Trigonal Ti2V2Ru from first principles

This crystal was modelled from Ti4Ru (R-3m; itself a constructed crystal) by replacing 50% of the Ti by Nb in an ordered pattern, then replacing Nb by V.

How was it computed?
Structure relaxed by r2SCAN in our DFT code. Also run on that structure: RPA@r2SCAN (VASP). Relaxed separately: the hybrid HSE06 (our DFT code) and PBEsol (our DFT code).

Computing times, on virtual CPUs of a shared AMD EPYC server
Method | k-points | One run
r2SCAN (our DFT code) | 10×10×10 | 44 s on 1 CPU
PBEsol (our DFT code) | 10×10×10 | 28 s on 1 CPU
SCAN+rVV10 (VASP) | 10×10×10 | not given
r2SCAN+rVV10 (our DFT code) | 10×10×10 | 27 s on 1 CPU
HSE06 (our DFT code) | 8×8×8 | 33 s on 4 CPUs
RPA@r2SCAN (VASP) | n/a | not given
One run is the wall time to compute the 5-atom cell from scratch, at fixed geometry with those k-points, plus any analysis of its bands, orbitals and charges, which differs between methods. The RPA's time for a cell covers about twenty starts of its program, on the primitive cell and several k-meshes, which count as one run.

The RPA's numerical error is about 5 meV per atom in a crystal with a clear gap and 15 in one without, or at times three times that, so it doesn't resolve smaller differences. HSE06 tends to make a metal's bands too wide and its moments too large, so a GGA is often nearer to measurement. The density of states is a broadened average over interpolated bands, and can be 20% or more from the value at the Fermi level itself.

Where are the atoms?
The crystal is trigonal (R-3m). Its primitive cell in extended XYZ format, in Å:
5
Lattice="2.218 1.2805 4.2294 -2.218 1.2805 4.2294 0 -2.5611 4.2294" pbc="T T T"
Ti 0 0 2.475
Ti 0 0 10.214
V 0 0 5.15
V 0 0 7.538
Ru 0 0 0

What does the calculation predict?
Property | Method and value
Formation energy (eV/atom) | r2SCAN gives −0.220, HSE06 gives −0.251, PBEsol gives −0.202, RPA@r2SCAN gives −0.181
Volume per atom (Å³) | r2SCAN gives 14.41, HSE06 gives 14.33, PBEsol gives 14.04
Bulk modulus (GPa) | PBEsol gives 180
Density of states at E_F (states/eV per atom) | r2SCAN gives 1.11, HSE06 gives 0.73, PBEsol gives 1.24
Shear modulus (GPa) | PBEsol gives 54
Debye temperature from elasticity (K) | PBEsol gives 383

It has no band gap in r2SCAN, and the states at the Fermi level are mainly Ti d and V d. It has none in HSE06 either.

What is known of its stability?
At 0 K, r2SCAN finds no imaginary vibration at the zone centre.